Relaxed structures from a DFT study of the (314) twin boundary in C11b MoSi2

They can include metastable forms and reference structures, such as a clean host or a free molecule. Learned potentials proposed many of the starting structures, and made any amorphous part.

One form of the boundary (26 Mo and 52 Si atoms), relaxed in r2SCAN:
78
Lattice="4.5174 0 0 -2.248 9.8673 0 0 0 23.672" pbc="T T T"
Si 4.023 0.41 0.16
Mo -1.64 7.914 0.424
Si -0.539 5.574 0.692
Si 0.64 3.261 1.045
Mo 1.754 0.92 1.355
Si 0.607 8.46 1.639
Si 1.735 6.068 1.835
Mo 2.893 3.792 2.242
Si 4.004 1.446 2.577
Si -1.649 8.964 2.798
Mo -0.551 6.635 3.121
Si 0.634 4.277 3.479
Si 1.814 1.979 3.761
Mo 0.604 9.479 4.016
Si 1.662 7.039 4.136
Si 2.942 4.878 4.723
Mo -0.447 2.549 4.961
Si 0.563 0.277 5.064
Si -0.693 7.29 5.551
Mo 0.676 5.315 5.842
Si 1.836 3.131 6.058
Si 1.597 8.259 6.142
Mo -0.6 9.196 7.039
Si 0.467 1.534 7.2
Si -0.701 3.942 7.405
Mo 2.835 6.392 7.79
Si 1.649 8.738 8.329
Si 2.723 1.162 8.36
Mo 1.626 3.486 8.585
Si 0.587 5.879 8.788
Si -0.613 8.088 9.309
Mo 0.497 0.679 9.598
Si -0.625 2.984 9.834
Si 2.795 5.339 10.089
Mo 1.659 7.655 10.534
Si 2.773 0.13 10.803
Si 1.637 2.49 11.045
Mo 0.531 4.796 11.323
Si -0.595 7.119 11.701
Si -1.754 9.458 11.996
Mo 3.909 1.953 12.26
Si 2.808 4.293 12.528
Si 1.629 6.606 12.88
Mo 0.516 8.948 13.191
Si 1.663 1.407 13.475
Si 0.535 3.8 13.671
Mo -0.624 6.075 14.078
Si -1.735 8.421 14.413
Si 3.919 0.903 14.634
Mo 2.82 3.232 14.957
Si 1.636 5.59 15.315
Si 0.455 7.889 15.597
Mo 1.665 0.388 15.852
Si 0.607 2.829 15.972
Si -0.672 4.99 16.559
Mo 2.717 7.318 16.797
Si 1.707 9.59 16.9
Si 2.962 2.577 17.387
Mo 1.593 4.552 17.677
Si 0.433 6.736 17.894
Si 0.672 1.608 17.978
Mo 2.87 0.672 18.875
Si 1.802 8.333 19.036
Si 2.97 5.925 19.241
Mo -0.565 3.475 19.626
Si 0.62 1.129 20.165
Si -0.454 8.705 20.196
Mo 0.643 6.381 20.421
Si 1.682 3.988 20.624
Si 2.882 1.779 21.145
Mo 1.772 9.188 21.434
Si 2.895 6.883 21.67
Si -0.525 4.528 21.925
Mo 0.61 2.212 22.37
Si -0.503 9.737 22.639
Si 0.632 7.377 22.881
Mo 1.738 5.072 23.159
Si 2.864 2.748 23.537

One form of the boundary (30 Mo and 60 Si atoms), relaxed in r2SCAN:
90
Lattice="4.5174 0 0 -2.248 9.8673 0 0 0 27.4435" pbc="T T T"
Si 3.4 0.215 0.102
Mo 2.261 7.731 0.401
Si -1.136 5.4 0.72
Si 0.03 3.084 1.049
Mo 1.134 0.737 1.299
Si -0.012 8.254 1.59
Si 1.135 5.908 1.904
Mo 2.269 3.617 2.244
Si 3.385 1.293 2.524
Si 2.268 8.792 2.757
Mo -1.134 6.425 3.092
Si 0.006 4.134 3.53
Si 1.135 1.829 3.741
Mo -0.016 9.35 3.96
Si 1.099 6.825 4.289
Si 2.301 4.638 4.831
Mo 3.372 2.306 4.875
Si -0.005 0.034 5.107
Si -1.202 7.543 5.262
Mo 0.017 5.137 6.058
Si 1.104 2.861 6.317
Si 2.28 0.486 6.355
Mo 1.096 8.077 6.393
Si -1.2 7.539 7.521
Si 0.004 0.092 7.623
Mo 3.411 2.42 7.83
Si 2.363 4.744 7.856
Si 1.056 6.778 8.459
Mo -0.008 9.447 8.776
Si 1.159 1.92 8.969
Si -0.011 4.207 9.287
Mo -1.176 6.508 9.728
Si 2.261 8.869 9.98
Si 3.393 1.388 10.205
Mo 2.264 3.71 10.494
Si 1.11 6.009 10.88
Si -0.013 8.348 11.156
Mo 1.134 0.833 11.44
Si 0.027 3.169 11.712
Si -1.146 5.479 12.07
Mo 2.26 7.821 12.359
Si 3.4 0.305 12.635
Si 2.257 2.653 12.895
Mo 1.13 4.971 13.249
Si 0.011 7.304 13.579
Si -1.131 9.652 13.824
Mo 0.009 2.136 14.123
Si 3.406 4.467 14.442
Si 2.24 6.784 14.77
Mo 1.135 9.131 15.021
Si 2.281 1.613 15.311
Si 1.135 3.959 15.625
Mo 0 6.25 15.966
Si -1.115 8.574 16.245
Si 0.001 1.075 16.479
Mo 3.403 3.442 16.814
Si 2.263 5.733 17.252
Si 1.134 8.039 17.463
Mo 2.285 0.517 17.682
Si 1.17 3.042 18.011
Si -0.031 5.229 18.553
Mo -1.103 7.561 18.597
Si 2.275 9.833 18.829
Si 3.471 2.325 18.984
Mo 2.253 4.73 19.78
Si 1.165 7.006 20.038
Mo 1.174 1.79 20.115
Si -0.01 9.382 20.077
Si 3.47 2.328 21.243
Si 2.265 9.775 21.344
Si -0.093 5.124 21.578
Mo -1.142 7.447 21.552
Si 1.214 3.089 22.181
Mo 2.278 0.42 22.498
Si 1.111 7.948 22.691
Si 2.28 5.66 23.009
Mo 3.446 3.359 23.45
Si 0.008 0.998 23.701
Si -1.124 8.479 23.926
Mo 0.006 6.157 24.216
Si 1.16 3.858 24.602
Si 2.282 1.519 24.877
Mo 1.135 9.035 25.162
Si 2.242 6.698 25.434
Si 3.416 4.388 25.792
Mo 0.009 2.046 26.08
Si -1.131 9.562 26.357
Si 0.013 7.214 26.617
Mo 1.139 4.897 26.971
Si 2.258 2.563 27.3

One form of the boundary (28 Mo and 56 Si atoms), relaxed in r2SCAN:
84
Lattice="4.5174 0 0 -2.248 9.8673 0 0 0 25.6478" pbc="T T T"
Si 2.812 3.966 0.148
Si 3.977 1.651 0.46
Mo -1.681 9.177 0.721
Si -0.57 6.838 1.04
Si 0.57 4.48 1.338
Mo 1.701 2.189 1.669
Si 0.571 9.738 1.946
Si 1.705 7.375 2.197
Mo 2.819 4.999 2.525
Si -0.561 2.706 2.952
Si 0.569 0.405 3.165
Mo -0.579 7.93 3.394
Si 0.534 5.397 3.723
Mo 2.806 0.883 4.302
Si 1.736 3.212 4.261
Si 1.701 8.483 4.542
Si 2.75 6.119 4.692
Mo -0.547 3.714 5.495
Si 0.537 1.436 5.747
Mo 0.53 6.654 5.823
Si -0.535 8.932 5.787
Si 2.75 6.119 6.951
Si 1.708 8.535 7.054
Mo 2.841 0.99 7.265
Si 1.795 3.309 7.284
Si 0.49 5.342 7.879
Mo -0.574 8.02 8.206
Si 0.59 0.489 8.405
Si -0.582 2.771 8.729
Mo 2.776 5.077 9.152
Si 1.696 7.444 9.406
Si 0.576 9.824 9.644
Mo 1.694 2.279 9.929
Si 0.544 4.579 10.302
Si -0.576 6.923 10.574
Mo -1.683 9.262 10.877
Si 3.973 1.73 11.153
Si 2.806 4.048 11.494
Mo 1.698 6.397 11.778
Si 0.579 8.737 12.087
Si 1.684 1.21 12.339
Mo 0.566 3.549 12.679
Si -0.543 5.901 12.972
Si -1.708 8.217 13.284
Mo 3.95 0.691 13.544
Si 2.839 3.029 13.864
Si 1.699 5.387 14.162
Mo 0.568 7.678 14.493
Si 1.698 0.129 14.77
Si 0.564 2.492 15.021
Mo -0.55 4.869 15.349
Si 2.83 7.161 15.776
Si 1.7 9.463 15.989
Mo 2.848 1.937 16.218
Si 1.736 4.47 16.547
Si 0.534 6.655 17.085
Mo -0.536 8.984 17.126
Si 0.568 1.385 17.366
Si -0.48 3.748 17.516
Mo 2.817 6.153 18.319
Si 2.804 0.935 18.611
Mo 1.739 3.213 18.647
Si 1.732 8.432 18.571
Si -0.48 3.749 19.775
Si 0.561 1.332 19.878
Si 0.474 6.558 20.108
Mo -0.572 8.877 20.089
Si 1.78 4.526 20.703
Mo 2.843 1.848 21.03
Si 1.679 9.378 21.229
Si 2.851 7.097 21.553
Mo -0.507 4.79 21.976
Si 0.573 2.424 22.23
Si 1.693 0.043 22.468
Mo 0.575 7.589 22.753
Si 1.725 5.288 23.126
Si 2.845 2.944 23.398
Mo 3.953 0.605 23.701
Si -1.704 8.137 23.977
Si -0.537 5.82 24.318
Mo 0.571 3.47 24.602
Si 1.69 1.131 24.911
Si 0.585 8.657 25.162
Mo 1.704 6.318 25.502

One form of the boundary (54 Mo and 108 Si atoms), relaxed in r2SCAN:
162
Lattice="9.0347 0 0 -2.248 9.8673 0 0 0 24.8398" pbc="T T T"
Si 3.529 2.058 0.085
Si 8.05 2.057 0.077
Si 2.431 9.583 0.336
Si -2.09 9.571 0.356
Mo -0.972 7.25 0.63
Mo 3.551 7.249 0.644
Si 0.145 4.921 0.968
Si 4.678 4.932 1.008
Si 1.303 2.584 1.288
Si 5.812 2.589 1.274
Mo 2.404 0.25 1.549
Mo 6.921 0.249 1.541
Si 1.256 7.78 1.844
Si 5.798 7.75 1.882
Si 2.419 5.427 2.151
Si 6.934 5.479 2.226
Mo 3.541 3.094 2.488
Mo 8.057 3.083 2.462
Si 4.649 0.778 2.75
Si 0.173 0.759 2.754
Si 3.544 8.276 3.022
Si -1.005 8.164 3.097
Mo 0.148 5.918 3.275
Mo 4.618 5.971 3.389
Si 5.831 3.696 3.746
Si 1.251 3.624 3.759
Si 6.955 1.34 3.93
Si 2.4 1.343 4.04
Mo 1.267 8.912 4.192
Mo 5.777 8.919 4.161
Si 2.24 6.538 4.356
Si 3.617 3.963 4.831
Si 8.066 3.981 4.818
Mo 4.708 1.834 5.216
Si 3.542 9.494 5.204
Mo 0.137 1.76 5.262
Si -1.046 9.105 5.39
Si -0.903 6.134 5.672
Si 5.604 6.95 5.67
Mo 6.055 4.581 6.261
Mo 3.367 5.806 6.276
Si 2.123 7.94 6.35
Si 3.17 0.407 6.475
Si 6.924 2.211 6.533
Si 5.672 9.705 6.514
Mo 2.169 2.929 6.721
Si 1.044 5.22 7.037
Si -0.284 7.611 7.446
Si 4.32 7.585 7.646
Mo 5.562 0.042 7.696
Mo 1.046 0.058 7.759
Si 4.515 2.539 7.796
Si -0.038 2.356 7.913
Si 7.606 4.714 8.252
Si 3.207 4.669 8.425
Mo 6.588 7.035 8.656
Mo 2.042 7.063 8.652
Si 1.004 9.402 8.915
Si 5.533 9.392 8.95
Si 2.166 1.891 9.127
Si 6.637 1.867 9.184
Mo 0.914 4.178 9.409
Mo 5.467 4.176 9.535
Si -0.188 6.493 9.785
Si 4.362 6.482 9.841
Si -1.272 8.836 10.089
Si 3.235 8.861 10.106
Mo -0.138 1.34 10.365
Mo 4.376 1.321 10.362
Si 3.241 3.637 10.715
Si 7.741 3.653 10.676
Si 2.076 5.986 11.012
Si 6.616 5.997 10.979
Mo 0.987 8.317 11.305
Mo 5.51 8.326 11.302
Si 2.124 0.8 11.581
Si 6.648 0.801 11.595
Si 0.962 3.141 11.873
Si 5.493 3.141 11.863
Mo -0.149 5.462 12.193
Mo 4.36 5.47 12.19
Si -1.263 7.811 12.497
Si 3.258 7.81 12.505
Si 4.355 0.284 12.756
Si 8.876 0.296 12.776
Mo 7.759 2.617 13.049
Mo 3.236 2.618 13.064
Si 2.109 4.935 13.428
Si 6.641 4.946 13.388
Si 0.974 7.278 13.694
Si 5.484 7.283 13.708
Mo -0.134 9.618 13.961
Mo 4.383 9.618 13.969
Si 0.988 2.117 14.302
Si 5.531 2.087 14.264
Si -0.147 4.388 14.646
Si 4.368 4.44 14.571
Mo -1.271 6.784 14.882
Mo 3.245 6.773 14.908
Si 2.138 9.09 15.17
Si 6.613 9.109 15.174
Si 3.243 1.591 15.442
Si 7.792 1.704 15.517
Mo 6.639 3.95 15.695
Mo 2.169 3.896 15.809
Si 0.956 6.172 16.166
Si 5.536 6.244 16.179
Si -0.168 8.528 16.349
Si 4.387 8.524 16.46
Mo 1.009 0.948 16.58
Mo 5.52 0.956 16.612
Si 4.547 3.33 16.776
Si -1.279 5.887 17.238
Si 3.169 5.905 17.251
Si 3.244 0.374 17.624
Mo 2.078 8.033 17.636
Mo 6.65 8.108 17.682
Si 7.833 0.762 17.81
Si 1.183 2.917 18.09
Si 7.69 3.733 18.092
Mo 3.42 4.061 18.696
Mo 0.731 5.287 18.681
Si 4.664 1.927 18.769
Si 1.114 0.162 18.934
Si 3.617 9.46 18.895
Si -0.138 7.657 18.953
Mo 4.618 6.938 19.141
Si 5.743 4.648 19.457
Si 7.071 2.257 19.866
Si 2.467 2.283 20.066
Mo 1.225 9.826 20.116
Si 2.272 7.328 20.216
Mo 5.741 9.81 20.179
Si 6.825 7.512 20.332
Si -0.819 5.153 20.672
Si 3.579 5.199 20.845
Mo 0.199 2.832 21.076
Mo 4.745 2.805 21.072
Si 5.783 0.465 21.334
Si 1.254 0.475 21.37
Si 4.62 7.976 21.547
Si 0.15 8 21.604
Mo 5.873 5.689 21.829
Mo 1.32 5.692 21.955
Si 6.975 3.374 22.205
Si 2.425 3.386 22.261
Si 3.552 1.006 22.526
Si 8.059 1.032 22.509
Mo 2.411 8.546 22.781
Mo 6.924 8.527 22.785
Si -0.955 6.214 23.096
Si 3.546 6.23 23.135
Si 0.17 3.87 23.399
Si 4.711 3.881 23.432
Mo 1.277 1.542 23.722
Mo 5.8 1.551 23.725
Si 0.138 9.066 24.015
Si 4.663 9.068 24.001
Si 1.293 6.727 24.283
Si 5.825 6.726 24.293
Mo 2.427 4.397 24.61
Mo 6.936 4.405 24.613

One form of the boundary (28 Mo and 56 Si atoms), relaxed in r2SCAN:
84
Lattice="4.5174 0 0 -2.248 9.8673 0 0 0 25.6341" pbc="T T T"
Mo 1.169 8.349 0.163
Si 2.292 6.003 0.453
Si 3.442 3.657 0.732
Mo 0.035 1.316 1.073
Si -1.104 8.883 1.369
Si 0.053 6.531 1.645
Mo 1.188 4.192 1.943
Si 2.295 1.842 2.303
Si 1.14 9.374 2.589
Mo 2.29 7.098 2.832
Si 3.428 4.681 3.12
Si 0.068 2.317 3.408
Mo 1.103 0.016 3.831
Si -0.024 7.566 4.051
Si 1.276 5.379 4.351
Mo 2.349 2.874 4.641
Si 3.276 0.384 5.078
Si 2.194 7.906 5.268
Si 0.156 3.666 5.396
Mo -1.075 5.745 5.405
Si -1.016 9.485 6.428
Mo 0.023 1.751 6.774
Si 3.182 4.006 7.117
Si 2.094 6.481 7.35
Mo 1.186 8.861 7.529
Si 2.28 1.338 7.847
Si 0.999 3.614 8.223
Mo -0.072 5.939 8.523
Si -1.106 8.261 8.701
Si -0.021 0.714 9.072
Mo 3.321 3.105 9.399
Si 2.204 5.44 9.699
Si 1.098 7.777 9.929
Mo 2.239 0.232 10.284
Si 1.095 2.554 10.596
Si -0.048 4.924 10.865
Mo -1.154 7.25 11.181
Si 2.255 9.569 11.476
Si 3.335 2.036 11.789
Mo 2.218 4.38 12.085
Si 1.114 6.727 12.376
Si -0.031 9.058 12.661
Mo 1.1 1.518 12.98
Si -0.022 3.864 13.27
Si -1.173 6.21 13.549
Mo 2.235 8.551 13.89
Si 3.373 0.984 14.186
Si 2.216 3.337 14.462
Mo 1.082 5.675 14.76
Si -0.026 8.025 15.12
Si 1.129 0.493 15.406
Mo -0.02 2.77 15.649
Si -1.159 5.186 15.937
Si 2.201 7.55 16.225
Mo 1.167 9.852 16.648
Si 2.293 2.301 16.868
Si 0.993 4.489 17.168
Mo -0.08 6.993 17.459
Si -1.007 9.483 17.895
Si 0.075 1.961 18.085
Mo 3.344 4.122 18.222
Si 2.114 6.201 18.213
Si 3.285 0.383 19.245
Mo 2.246 8.116 19.591
Si -0.913 5.861 19.934
Si 0.175 3.386 20.167
Mo 1.084 1.006 20.346
Si -0.011 8.529 20.664
Si 1.27 6.253 21.04
Mo 2.341 3.928 21.34
Si 3.375 1.607 21.519
Si 2.29 9.154 21.889
Mo -1.052 6.763 22.216
Si 0.066 4.427 22.516
Si 1.171 2.091 22.746
Mo 0.031 9.635 23.101
Si 1.175 7.313 23.413
Si 2.317 4.943 23.682
Mo 3.423 2.617 23.998
Si 0.014 0.298 24.293
Si -1.066 7.831 24.606
Mo 0.052 5.488 24.903
Si 1.156 3.14 25.193
Si 2.301 0.81 25.478

The cleaved cell (26 Mo and 52 Si atoms), relaxed in r2SCAN:
78
Lattice="4.5174 0 0 -2.248 9.8673 0 0 0 36.672" pbc="T T F"
Si 0.529 6.922 6.885
Mo -0.607 9.21 7.137
Si 0.577 1.638 7.349
Si -0.675 4.025 7.773
Mo 2.821 6.367 7.97
Si 1.689 8.732 8.144
Si 2.766 1.185 8.445
Mo 1.639 3.5 8.891
Si 0.579 5.815 9.078
Si -0.585 8.17 9.399
Mo 0.513 0.67 9.743
Si -0.608 2.974 10.048
Si 2.809 5.341 10.292
Mo 1.673 7.663 10.642
Si 2.799 0.127 10.898
Si 1.654 2.464 11.204
Mo 0.548 4.805 11.537
Si -0.577 7.139 11.828
Si -1.736 9.472 12.11
Mo 3.921 1.951 12.442
Si 2.82 4.298 12.698
Si 1.654 6.629 13.008
Mo 0.534 8.955 13.338
Si 1.673 1.404 13.628
Si 0.55 3.798 13.841
Mo -0.607 6.087 14.246
Si -1.718 8.427 14.547
Si 3.935 0.899 14.786
Mo 2.838 3.24 15.13
Si 1.656 5.596 15.455
Si 0.473 7.897 15.739
Mo 1.684 0.394 16.012
Si 0.628 2.836 16.132
Si -0.653 4.997 16.721
Mo 2.73 7.317 16.954
Si 1.722 9.59 17.055
Si 2.973 2.586 17.534
Mo 1.613 4.554 17.878
Si 0.453 6.743 18.046
Si 0.686 1.612 18.134
Mo 2.888 0.689 19.024
Si 1.816 8.347 19.19
Si 2.982 5.969 19.406
Mo -0.542 3.514 19.758
Si 0.642 1.147 20.32
Si -0.438 8.729 20.36
Mo 0.658 6.412 20.571
Si 1.709 4.027 20.8
Si 2.903 1.808 21.292
Mo 1.788 9.212 21.578
Si 2.915 6.91 21.842
Si -0.509 4.561 22.087
Mo 0.629 2.249 22.5
Si -0.484 9.762 22.793
Si 0.646 7.402 23.046
Mo 1.758 5.105 23.307
Si 2.883 2.781 23.688
Si 4.036 0.436 23.982
Mo -1.628 7.947 24.234
Si -0.518 5.614 24.545
Si 0.652 3.297 24.87
Mo 1.768 0.944 25.144
Si 0.622 8.472 25.463
Si 1.766 6.135 25.76
Mo 2.895 3.815 26.041
Si 4.029 1.482 26.384
Si -1.639 8.979 26.618
Mo -0.516 6.675 26.931
Si 0.636 4.316 27.281
Si 1.798 1.956 27.593
Mo 0.609 9.505 27.787
Si 1.735 7.188 28.214
Si 2.907 4.875 28.534
Mo -0.477 2.51 28.707
Si 0.543 0.168 28.894
Si -0.443 7.644 29.32
Mo 0.612 5.352 29.541
Si 1.748 3.062 29.787
